Relaxed surfaces of LaTa3O9 (P21/m)

Miller indices refer to the conventional cell with roughly a = 5.5 Å, b = 7.6 Å, c = 8.2 Å, beta = 92.3°. A slab's termination, or an adsorbate's site, needn't be the most stable one. Unless it was free, the lattice is the bulk crystal's, which may come from another functional.

A (10-2) slab (8 La, 72 O and 24 Ta atoms), relaxed in r2SCAN:
104
Lattice="7.6002 0 0 0 13.441 0 0 0 28.4949" pbc="T T F"
O 4.228 4.444 7.828
O 7.172 4.444 7.828
O 0.165 1.292 8.185
O 3.635 1.292 8.185
La 5.7 2.612 8.413
O 1.9 12.736 8.524
O 0.232 7.289 8.71
O 3.568 7.289 8.71
O 5.7 8.942 8.747
O 5.7 13.232 8.813
O 3.983 11.035 8.948
O 7.417 11.035 8.948
Ta 0.045 12.993 9.022
Ta 3.755 12.993 9.022
Ta 3.804 5.494 9.247
Ta 7.597 5.494 9.247
La 1.9 2.479 9.345
O 1.9 4.925 9.254
Ta 3.847 9.157 9.302
Ta 7.553 9.157 9.302
O 1.9 9.302 9.253
O 5.7 5.839 9.788
O 4.107 3.437 10.226
O 7.294 3.437 10.226
O 0.335 0.188 10.72
O 3.465 0.188 10.72
O 4.173 8.889 11.129
O 7.227 8.889 11.129
O 0.252 5.738 11.383
O 3.548 5.738 11.383
O 1.9 3.438 11.81
La 5.7 6.797 11.993
Ta 3.843 3.727 12.125
Ta 7.558 3.727 12.125
O 5.7 4.353 12.372
O 0.348 11.522 12.423
O 3.452 11.522 12.423
O 5.7 13.155 12.367
Ta 3.816 0.06 12.739
Ta 7.585 0.06 12.739
O 4.125 1.979 12.744
O 7.276 1.979 12.744
O 1.9 9.101 12.665
Ta 0.06 9.793 12.897
Ta 3.74 9.793 12.897
O 1.9 0.272 13.033
La 1.9 6.517 12.995
O 5.7 10.003 13.16
O 4.066 7.744 13.661
O 7.335 7.744 13.661
O 0.392 4.648 13.861
O 3.408 4.648 13.861
O 4.192 13.141 14.634
O 7.209 13.141 14.634
O 0.266 10.044 14.834
O 3.535 10.044 14.834
O 1.9 7.785 15.335
O 5.7 4.076 15.462
La 5.7 11.271 15.5
Ta 3.86 7.996 15.598
Ta 7.54 7.996 15.598
O 0.324 2.368 15.751
O 3.476 2.368 15.751
Ta 0.016 4.288 15.756
Ta 3.784 4.288 15.756
O 5.7 8.688 15.83
O 1.9 4.633 16.128
O 4.148 6.266 16.072
O 7.253 6.266 16.072
O 1.9 13.435 16.123
Ta 0.043 0.621 16.37
Ta 3.758 0.621 16.37
La 1.9 10.991 16.502
O 5.7 0.91 16.685
O 4.052 12.05 17.111
O 7.348 12.05 17.111
O 0.373 8.9 17.366
O 3.427 8.9 17.366
O 4.135 4.16 17.775
O 7.265 4.16 17.775
O 0.307 0.91 18.269
O 3.494 0.91 18.269
O 1.9 11.949 18.707
La 5.7 1.869 19.15
O 5.7 8.487 19.242
Ta 0.047 8.631 19.193
Ta 3.753 8.631 19.193
Ta 0.004 12.295 19.248
Ta 3.796 12.295 19.248
O 5.7 12.863 19.241
Ta 3.845 4.795 19.473
Ta 7.555 4.795 19.473
O 0.183 6.754 19.547
O 3.617 6.754 19.547
O 1.9 4.556 19.682
O 1.9 8.846 19.748
O 4.032 10.5 19.785
O 7.368 10.5 19.785
O 5.7 5.053 19.971
La 1.9 1.736 20.082
O 3.965 3.056 20.31
O 7.435 3.056 20.31
O 0.428 13.345 20.667
O 3.372 13.345 20.667

A (102) slab (8 La, 72 O and 24 Ta atoms), relaxed in r2SCAN:
104
Lattice="7.6002 0 0 0 13.9739 0 0 0 28.1457" pbc="T T F"
O 4.093 13.284 7.654
O 7.308 13.284 7.654
O 1.9 5.927 8.246
O 4.024 7.669 8.48
O 7.376 7.669 8.48
O 0.205 3.835 8.648
O 3.595 3.835 8.648
O 5.7 5.431 8.752
Ta 0.087 5.783 8.896
Ta 3.714 5.783 8.896
O 5.7 9.824 8.93
La 1.9 2.174 9.037
O 1.9 9.278 9.172
Ta 3.86 9.345 9.391
Ta 7.541 9.345 9.391
Ta 3.861 13.175 9.364
Ta 7.539 13.175 9.364
O 1.9 13.578 9.448
La 5.7 3.024 9.57
O 4.043 1.193 9.88
O 7.357 1.193 9.88
O 0.308 11.268 9.89
O 3.492 11.268 9.89
O 5.7 12.913 10.101
O 0.282 5.836 10.694
O 3.518 5.836 10.694
O 4.111 8.758 11.118
O 7.289 8.758 11.118
O 1.9 1.785 11.443
O 4.205 3.267 11.628
O 7.196 3.267 11.628
O 0.296 13.396 11.85
O 3.504 13.396 11.85
La 1.9 11.551 11.872
Ta 0.056 1.349 12.002
Ta 3.744 1.349 12.002
O 5.7 1 12.189
O 5.7 5.472 12.34
Ta 3.818 4.974 12.511
Ta 7.582 4.974 12.511
La 5.7 12.508 12.508
O 1.9 4.63 12.591
O 1.9 9.121 12.7
Ta 3.808 8.614 13.043
Ta 7.592 8.614 13.043
O 4.064 10.719 13.138
O 7.337 10.719 13.138
O 0.421 6.814 13.353
O 3.379 6.814 13.353
O 5.7 8.388 13.452
O 0.336 1.442 13.846
O 3.464 1.442 13.846
O 4.136 4.289 14.3
O 7.264 4.289 14.3
O 1.9 11.317 14.694
O 4.221 12.892 14.792
O 7.179 12.892 14.792
O 0.264 8.986 15.008
O 3.536 8.986 15.008
Ta 0.008 11.091 15.103
Ta 3.792 11.091 15.103
O 5.7 10.585 15.446
Ta 0.018 0.757 15.635
Ta 3.782 0.757 15.635
O 5.7 1.101 15.555
La 1.9 7.197 15.637
O 1.9 0.259 15.806
O 1.9 4.731 15.957
Ta 3.856 4.382 16.144
Ta 7.544 4.382 16.144
O 4.096 6.309 16.296
O 7.304 6.309 16.296
La 5.7 8.154 16.273
O 0.405 2.464 16.517
O 3.395 2.464 16.517
O 5.7 3.947 16.703
O 0.311 10.947 17.028
O 3.489 10.947 17.028
O 4.082 13.869 17.451
O 7.318 13.869 17.451
O 1.9 6.792 18.045
O 0.243 4.538 18.266
O 3.557 4.538 18.266
O 4.108 8.437 18.255
O 7.292 8.437 18.255
La 1.9 2.708 18.576
O 5.7 6.127 18.698
Ta 0.061 6.53 18.781
Ta 3.739 6.53 18.781
Ta 0.06 10.36 18.754
Ta 3.741 10.36 18.754
O 5.7 10.427 18.974
La 5.7 3.557 19.108
O 1.9 9.881 19.216
Ta 3.887 13.922 19.25
Ta 7.514 13.922 19.25
O 1.9 0.3 19.394
O 4.005 1.896 19.498
O 7.395 1.896 19.498
O 0.224 12.036 19.666
O 3.576 12.036 19.666
O 5.7 13.779 19.899
O 0.293 6.421 20.492
O 3.508 6.421 20.492

A (12-1) slab (8 La, 72 O and 24 Ta atoms), relaxed in r2SCAN:
104
Lattice="9.691 0 0 -3.8494 12.0069 0 0 0 28.2128" pbc="T T F"
O 2.624 7.931 7.94
O 4.731 11.102 8.044
O 3.735 0.385 8.209
O 1.079 1.064 8.868
O 0.325 6.73 9.022
Ta 8.986 0.459 9.146
O 7.001 5.821 9.06
La 2.744 10.015 9.104
Ta 2.376 6.703 9.25
O 0.461 9.555 9.166
O 6.858 0.4 9.449
O 4.267 6.379 9.435
Ta 2.918 0.948 9.634
O 8.32 2.344 9.664
O -2.109 8.315 9.83
La -0.831 4.739 9.886
Ta 5.993 7.076 9.951
O 1.878 4.852 10.057
Ta -0.285 8.239 10.151
O 4.602 1.925 10.258
O 4.974 8.904 10.389
Ta 6.446 1.94 10.513
O 2.113 7.905 10.621
O -1.041 11.513 10.809
O 5.392 11.676 10.816
O 1.972 2.292 11.12
O 6.725 3.787 11.168
O -0.476 6.515 11.549
O 6.093 6.448 11.648
Ta 2.26 4.044 11.759
O 3.06 10.323 11.824
O 4.093 4.405 11.862
O -0.013 9.175 11.896
Ta 5.105 9.903 11.999
O 6.981 1.174 12.111
O 0.132 3.949 12.129
La -0.033 1.516 12.448
O -2.735 9.966 12.365
Ta -0.966 10.741 12.604
Ta 5.851 4.72 12.691
O 0.8 11.678 12.887
O 1.853 5.683 12.962
La 2.074 8.196 13.023
Ta -0.281 5.618 13.234
O 4.62 8.541 13.241
Ta 2.597 11.594 13.313
O 1.987 0.37 13.398
O 4.771 11.412 13.411
O 7.622 5.156 13.464
O 2.404 3.077 13.68
O 5.68 3.215 13.819
O 4.913 5.879 14.044
O 0 7.301 14.169
O -0.767 9.965 14.394
O 2.509 10.102 14.533
O 6.982 8.024 14.749
O 6.776 0.803 14.815
O 0.142 1.767 14.802
Ta 2.316 1.586 14.9
O 0.294 4.639 14.972
Ta 5.194 7.561 14.979
La 2.84 4.984 15.19
O 4.113 1.502 15.326
O 3.06 7.496 15.251
Ta -0.938 8.46 15.522
Ta 5.879 2.439 15.609
O 7.648 3.213 15.848
La 4.946 11.663 15.764
O 4.781 9.231 16.083
O -2.068 12.005 16.102
Ta -0.192 3.276 16.214
O 4.926 4.004 16.317
O 1.853 2.857 16.388
O 0.82 8.775 16.351
Ta 2.653 9.135 16.454
O -1.18 6.731 16.565
O 5.389 6.664 16.664
O -1.812 9.392 17.045
O 2.941 10.887 17.093
O -0.479 1.503 17.397
O 5.954 1.667 17.404
O 2.8 5.275 17.592
Ta -1.533 11.24 17.7
O -0.061 4.275 17.824
O 0.311 11.254 17.955
Ta 5.198 4.94 18.061
O 3.035 8.327 18.156
Ta -1.08 6.104 18.262
La 5.744 8.44 18.326
O 7.023 4.865 18.383
O -3.406 10.836 18.549
Ta 5.845 0.224 18.579
O 1.904 0.773 18.764
O 0.646 6.8 18.778
O 4.452 3.624 19.047
Ta 2.537 6.476 18.963
Ta -0.224 0.713 19.066
La 2.169 3.164 19.109
O 4.588 6.449 19.19
O -2.088 7.358 19.153
O 7.684 0.109 19.345
O 5.027 0.788 20.004
O 0.182 2.077 20.168
O 2.289 5.249 20.273

A (021) slab (6 La, 54 O and 18 Ta atoms), relaxed in r2SCAN:
78
Lattice="5.4893 0 0 0.6654 18.085 0 0 0 26.2485" pbc="T T F"
O 2.228 6.776 7.682
O 3.987 15.151 7.845
O 0.964 10.783 8.364
O 1.064 4.288 8.512
O 4.393 12.506 8.844
Ta 2.457 5.447 8.861
O 4.017 4.338 9.037
La 0.931 8.649 9.029
O 1.36 13.798 9.002
Ta 3.264 13.965 8.963
O 4.161 18.011 8.971
O 3.127 9.172 9.171
O 1.38 1.923 9.588
La 5.564 16.308 9.614
Ta 0.58 11.996 9.743
Ta 5.456 3.269 9.808
Ta 2.676 0.773 10.381
O 2.112 6.435 10.387
O 3.681 15.046 10.435
O 2.363 11.574 10.535
O 4.333 1.93 10.591
O 5.236 10.375 10.556
Ta 3.367 9.98 10.817
O 1.941 17.502 10.786
O 0.496 4.158 11.298
O 4.272 8.111 11.465
O 5.468 12.895 11.458
O 4.426 17.404 11.542
O 1.823 8.865 11.573
O 1.274 15.191 11.955
Ta 2.983 16.047 12.117
Ta 2.79 7.112 12.238
O 2.273 1.661 12.308
O 3.839 5.554 12.429
O 3.776 10.465 12.777
La 5.418 0.663 12.885
O 0.96 6.527 12.877
O 4.127 14.916 13.015
Ta 5.489 4.791 13.124
Ta 5.822 13.833 13.124
O 2.027 12.751 13.234
O 4.529 3.055 13.372
La 5.56 8.919 13.363
O 2.378 17.202 13.471
O 1.651 4.028 13.82
O 3.217 7.921 13.941
Ta 2.699 2.47 14.01
Ta 3.172 11.62 14.132
O 4.88 12.476 14.294
O 3.666 0.717 14.676
O 1.728 10.263 14.706
O 1.217 1.471 14.783
O 0.687 14.772 14.79
O 4.994 5.424 14.95
Ta 2.788 17.687 15.432
O 4.214 10.165 15.463
O 1.156 7.652 15.658
O 3.792 16.093 15.713
O 0.919 17.292 15.693
O 2.474 12.621 15.814
O 3.377 3.147 15.861
Ta 2.813 8.809 15.868
Ta 5.522 6.313 16.44
Ta 5.574 15.671 16.505
La 0.59 11.358 16.635
O 4.109 7.659 16.661
O 2.362 0.41 17.078
La 4.558 0.933 17.22
O 1.472 5.244 17.211
O 4.794 13.869 17.247
O 1.993 9.656 17.277
Ta 2.891 13.702 17.286
Ta 3.032 4.135 17.388
O 1.762 15.161 17.404
O 4.426 5.294 17.737
O 5.191 16.883 17.885
O 2.168 12.516 18.403
O 3.261 2.806 18.567

A (10-1) slab (6 La, 54 O and 18 Ta atoms), relaxed in r2SCAN:
78
Lattice="7.6002 0 0 0 9.691 0 0 0 30.7848" pbc="T T F"
O 4.264 5.837 7.855
O 7.136 5.837 7.855
La 5.7 4.158 8.043
O 1.9 5.926 9.419
Ta 0.036 6.252 9.592
Ta 3.764 6.252 9.592
O 0.226 8.17 9.628
O 3.575 8.17 9.628
O 4.173 4.146 9.801
O 7.227 4.146 9.801
O 5.7 6.481 10.185
O 5.7 0.058 10.254
O 1.9 0.172 10.88
Ta 3.844 9.598 10.865
Ta 7.556 9.598 10.865
O 4.003 1.806 11.313
O 7.397 1.806 11.313
Ta 3.827 3.638 11.648
Ta 7.573 3.638 11.648
O 1.9 3.686 11.563
O 0.233 5.806 11.669
O 3.567 5.806 11.669
O 5.7 4.082 12.111
O 4.183 8.704 12.451
O 7.217 8.704 12.451
La 5.7 6.483 12.603
La 1.9 5.789 13.443
O 0.259 3.876 13.654
O 3.541 3.876 13.654
O 1.9 8.479 13.958
Ta 0.067 9.046 14.415
Ta 3.733 9.046 14.415
O 0.361 1.16 14.495
O 3.439 1.16 14.495
O 4.056 6.863 14.481
O 7.345 6.863 14.481
O 5.7 9.174 14.697
O 5.7 2.688 15.046
Ta 0 2.921 15.392
Ta 3.8 2.921 15.392
O 1.9 3.153 15.738
O 1.9 6.359 16.088
O 4.161 4.681 16.29
O 7.24 4.681 16.29
O 0.255 8.669 16.304
O 3.545 8.669 16.304
Ta 3.867 6.487 16.37
Ta 7.533 6.487 16.37
O 5.7 7.054 16.826
O 4.059 1.965 17.131
O 7.341 1.965 17.131
La 5.7 0.053 17.342
La 1.9 9.05 18.182
O 0.383 6.829 18.334
O 3.417 6.829 18.334
O 1.9 1.76 18.674
O 4.034 0.035 19.116
O 7.367 0.035 19.116
Ta 0.027 2.204 19.137
Ta 3.773 2.204 19.137
O 5.7 2.156 19.221
O 0.203 4.036 19.472
O 3.597 4.036 19.472
O 5.7 5.669 19.905
Ta 0.044 5.935 19.92
Ta 3.756 5.935 19.92
O 1.9 5.783 20.531
O 1.9 9.052 20.599
O 0.373 1.696 20.984
O 3.427 1.696 20.984
O 4.026 7.363 21.157
O 7.375 7.363 21.157
Ta 3.836 9.281 21.193
Ta 7.564 9.281 21.193
O 5.7 9.607 21.366
La 1.9 1.683 22.741
O 0.464 0.005 22.93
O 3.336 0.005 22.93

A (121) slab (8 La, 72 O and 24 Ta atoms), relaxed in r2SCAN:
104
Lattice="10.0608 0 0 3.7079 11.7444 0 0 0 28.118" pbc="T T F"
O 3.686 8.518 7.68
O 3.57 3.853 8.031
O 3.78 11.485 8.233
O 6.867 2.549 8.286
O 5.973 9.575 8.827
Ta 3.929 9.733 8.901
O 2.877 0.689 8.98
O 9.31 3.628 9.188
O 8.681 10.283 9.27
La 0.744 1.483 9.424
Ta 7.319 3.802 9.389
O 5.72 5 9.428
Ta 3.809 4.262 9.694
La 6.449 7.393 9.668
O 12.082 9.906 9.701
O 1.771 4.24 9.961
Ta 6.853 10.949 9.968
O 8.26 5.716 10.127
Ta 10.326 10.362 10.157
Ta 10.17 4.971 10.402
O 4.301 8.47 10.577
O 6.785 0.397 10.671
O 5.003 11.163 10.705
O 4.159 2.791 10.823
O 3.588 5.901 10.906
O 10.651 6.709 11.027
O 7.181 3.137 11.15
O 7.087 9.111 11.224
O 3.841 0.163 11.569
O 9.315 1.288 11.651
O 10.061 9.395 11.651
O 9.83 4.121 12.001
O 6.012 6.775 12.003
Ta 4.03 7.266 12.044
Ta 7.4 1.388 12.187
O 1.812 2.108 12.2
Ta 3.757 1.817 12.466
O 12.468 8.256 12.518
La 3.554 10.656 12.491
La 7.617 5.052 12.732
Ta 10.564 7.695 12.722
O 8.581 7.345 12.834
O 5.7 1.844 13.046
Ta 6.986 8.498 12.991
Ta 10.291 2.445 13.244
O 5.023 8.858 13.214
O 11.372 11.619 13.337
O 3.62 3.63 13.521
O 8.246 2.646 13.589
O 10.911 6.278 13.887
O 3.928 6.436 13.915
O 7.57 9.985 13.895
O 0.311 0.792 14.203
O 3.389 0.95 14.231
O 10.438 8.988 14.223
O 6.054 4.583 14.529
O 10.681 3.599 14.597
O 6.636 7.354 14.781
Ta 4.009 4.783 14.874
O 12.985 10.115 14.904
O 8.6 5.385 15.072
Ta 11.022 10.475 15.127
O 9.427 11.628 15.284
La 6.683 2.176 15.386
Ta 7.444 11.277 15.396
La 4.393 8.316 15.627
O 5.54 10.717 15.6
Ta 10.543 5.411 15.652
O 2.427 5.121 15.918
Ta 6.9 5.84 15.931
O 8.288 0.454 16.115
O 4.471 3.107 16.117
Ta 3.917 11.707 16.074
O 4.985 5.94 16.467
O 10.459 7.065 16.549
O 7.947 9.578 16.466
O 10.921 9.862 16.894
O 7.119 4.091 16.968
O 3.65 0.519 17.091
O 0.652 1.327 17.212
O 10.141 4.438 17.295
O 7.515 6.831 17.447
O 2.944 7.81 17.413
O 3.646 10.502 17.541
Ta 4.13 2.257 17.716
O 6.04 1.513 17.991
Ta 7.682 8.611 17.961
Ta 11.155 8.024 18.15
O 2.468 2.988 18.157
Ta 10.491 2.966 18.424
O 5.926 9.067 18.417
La 11.559 11.58 18.45
O 8.58 2.228 18.69
Ta 6.981 3.426 18.729
La 3.495 5.746 18.694
O 9.327 8.69 18.848
O 4.99 3.6 18.93
O 11.423 6.54 19.138
Ta 4.018 9.24 19.217
O 12.035 9.398 19.291
O 7.433 4.679 19.832
O 4.167 7.488 19.885
O 10.73 3.375 20.087
O 4.261 10.454 20.438

A (10-1) slab (6 La, 54 O and 18 Ta atoms), relaxed in r2SCAN:
78
Lattice="7.6002 0 0 0 9.691 0 0 0 28.6682" pbc="T T F"
O 0.368 1.007 7.993
O 3.432 1.007 7.993
La 1.9 2.699 7.995
O 1.9 5.588 8.022
O 5.7 6.075 8.608
O 0.273 7.824 8.675
O 3.527 7.824 8.675
O 3.914 3.945 8.796
O 7.487 3.945 8.796
Ta 0.078 5.976 8.778
Ta 3.722 5.976 8.778
O 5.7 9.432 9.248
Ta 0.018 9.647 9.46
Ta 3.782 9.647 9.46
O 1.9 9.68 10.04
O 1.9 3.369 10.388
O 4.142 1.659 10.586
O 7.258 1.659 10.586
O 0.278 5.822 10.604
O 3.522 5.822 10.604
Ta 3.88 3.438 10.725
Ta 7.52 3.438 10.725
O 5.7 4.14 10.988
O 4.186 8.667 11.403
O 7.215 8.667 11.403
La 5.7 6.747 11.679
O 0.338 3.875 12.59
O 3.462 3.875 12.59
La 1.9 5.905 12.615
O 1.9 8.451 12.942
Ta 0.06 9.035 13.209
Ta 3.74 9.035 13.209
O 4.054 6.875 13.423
O 7.346 6.875 13.423
O 0.332 1.168 13.465
O 3.468 1.168 13.465
O 5.7 9.152 13.667
O 5.7 2.735 13.944
Ta 0 2.921 14.334
Ta 3.8 2.921 14.334
O 1.9 3.107 14.724
O 1.9 6.381 15.001
O 4.132 4.674 15.204
O 7.268 4.674 15.204
O 0.254 8.657 15.245
O 3.546 8.657 15.245
Ta 3.86 6.498 15.459
Ta 7.54 6.498 15.459
O 5.7 7.082 15.726
O 4.138 1.967 16.078
O 7.262 1.967 16.078
La 5.7 9.628 16.053
La 1.9 8.786 16.989
O 0.385 6.866 17.265
O 3.415 6.866 17.265
O 1.9 1.702 17.681
Ta 0.08 2.404 17.943
Ta 3.72 2.404 17.943
O 4.079 0.02 18.064
O 7.322 0.02 18.064
O 0.342 4.183 18.082
O 3.458 4.183 18.082
O 5.7 2.473 18.28
O 5.7 5.853 18.628
Ta 3.818 5.885 19.208
Ta 7.582 5.885 19.208
O 1.9 6.101 19.42
O 0.114 1.897 19.872
O 3.686 1.897 19.872
Ta 3.878 9.557 19.89
Ta 7.522 9.557 19.89
O 4.073 7.709 19.993
O 7.327 7.709 19.993
O 1.9 9.458 20.06
O 5.7 0.254 20.647
La 5.7 3.142 20.673
O 4.168 4.835 20.675
O 7.232 4.835 20.675

A (031) slab (10 La, 90 O and 30 Ta atoms), relaxed in r2SCAN with the first 47 atoms held:
130
Lattice="5.4893 0 0 0.9981 25.7623 0 0 0 27.6803" pbc="T T F"
O 2.361 0.356 11.746
O 1.659 7.611 11.773
Ta 2.708 5.701 12.03
La 1.036 25.156 12.043
O 3.814 4.232 12.181
O 5.387 11.665 12.232
Ta 3.447 17.796 12.273
O 1.992 16.415 12.475
O 5.209 18.622 12.474
O 2.774 23.359 12.598
O 0.946 5.132 12.661
Ta 5.489 3.363 12.806
O 4.543 1.594 12.951
O 3.714 9.13 13.014
O 1.278 13.867 13.139
O 4.495 16.074 13.138
Ta 3.04 14.693 13.34
O 1.675 2.494 13.432
O 1.101 20.823 13.381
Ta 2.782 1.025 13.582
La 5.452 7.333 13.569
O 4.828 24.878 13.839
O 3.129 6.371 13.866
O 2.008 11.254 13.99
Ta 5.822 12.324 14.017
O 4.147 13.395 14.044
O 3.026 18.278 14.167
O 2.324 25.533 14.194
La 0.703 17.316 14.464
Ta 3.373 23.623 14.451
O 4.48 22.155 14.601
O 5.054 3.825 14.652
Ta 3.114 9.956 14.694
O 1.659 8.575 14.896
O 4.876 10.782 14.894
O 2.441 15.519 15.019
O 1.611 23.054 15.082
Ta 6.155 21.285 15.227
O 3.381 1.29 15.435
O 5.209 19.516 15.372
O 0.946 6.027 15.56
O 4.163 8.233 15.558
Ta 2.708 6.853 15.76
O 0.768 12.983 15.802
O 2.34 20.416 15.853
Ta 3.447 18.948 16.003
La 6.117 25.255 15.99
O 2.882 5.615 7.378
O 6.076 20.545 7.404
O 4.68 17.6 7.73
O 1.02 3.438 8.099
O 2.105 17.948 8.213
Ta 5.976 18.93 8.196
O 4.524 24.69 8.222
O 4.123 14.848 8.549
Ta 2.555 4.396 8.59
La 5.861 22.824 8.651
O 3.975 3.154 8.785
O 0.672 10.136 8.762
Ta 3.371 16.628 8.822
O 1.547 0.953 8.989
O 3.851 21.956 9.127
Ta 5.571 2.199 9.328
La 0.575 7.851 9.333
O 2.757 8.274 9.367
O 1.904 15.505 9.464
O 4.242 12.165 9.626
Ta 3.095 13.57 9.664
Ta 3.789 25.475 9.726
O 1.354 12.905 9.937
O 5.606 19.33 9.916
O 4.497 0.733 10.021
O 2.298 24.139 10.011
O 2.119 5.419 10.131
Ta 5.913 11.063 10.342
O 4.094 16.946 10.5
O 1.532 21.624 10.662
O 4.816 23.861 10.726
O 4.953 9.395 10.775
Ta 3.328 22.514 10.845
O 0.574 2.95 10.89
Ta 3.127 8.792 11.141
O 2.087 10.395 11.056
La 5.879 15.091 11.178
O 4.15 6.944 11.417
O 3.514 14.203 11.37
O 2.322 19.029 11.54
Ta 6.089 20.254 11.676
O 4.439 21.184 11.694
O 1.77 3.47 16.3
O 3.807 24.269 16.269
O 4.433 17.065 16.384
O 3.854 5.649 16.51
O 1.975 17.764 16.545
Ta 5.581 4.469 16.559
O 2.641 10.551 16.642
La 5.816 9.394 16.859
Ta 2.902 15.908 16.919
O 3.921 14.267 16.961
Ta 2.837 2.176 17.109
O 4.652 2.802 17.127
O 5.669 21.685 17.109
O 1.026 15.405 17.193
O 1.367 0.747 17.29
O 2.119 7.747 17.507
Ta 5.654 13.746 17.64
O 4.047 19.351 17.852
O 3.919 0.439 18.005
O 4.82 11.816 18.096
O 1.778 23.789 18.084
Ta 3 11.484 18.222
O 0.392 4.602 18.334
O 1.846 12.861 18.43
Ta 3.417 25 18.363
O 4.823 8.525 18.674
O 3.133 16.358 18.725
Ta 6.131 22.425 18.717
O 2.444 2.634 18.899
La 5.253 16.88 18.993
O 4.678 23.64 19.009
La 0.302 2.088 19.133
Ta 3.058 8.246 19.135
O 5.308 14.607 19.262
O 2.481 10.119 19.409
O 2.105 21.235 19.398
Ta 3.667 20.143 19.505
O 1.649 0.006 19.804
O 5.082 21.216 19.95
O 2.893 7.23 20.52
O 3.876 18.638 20.475
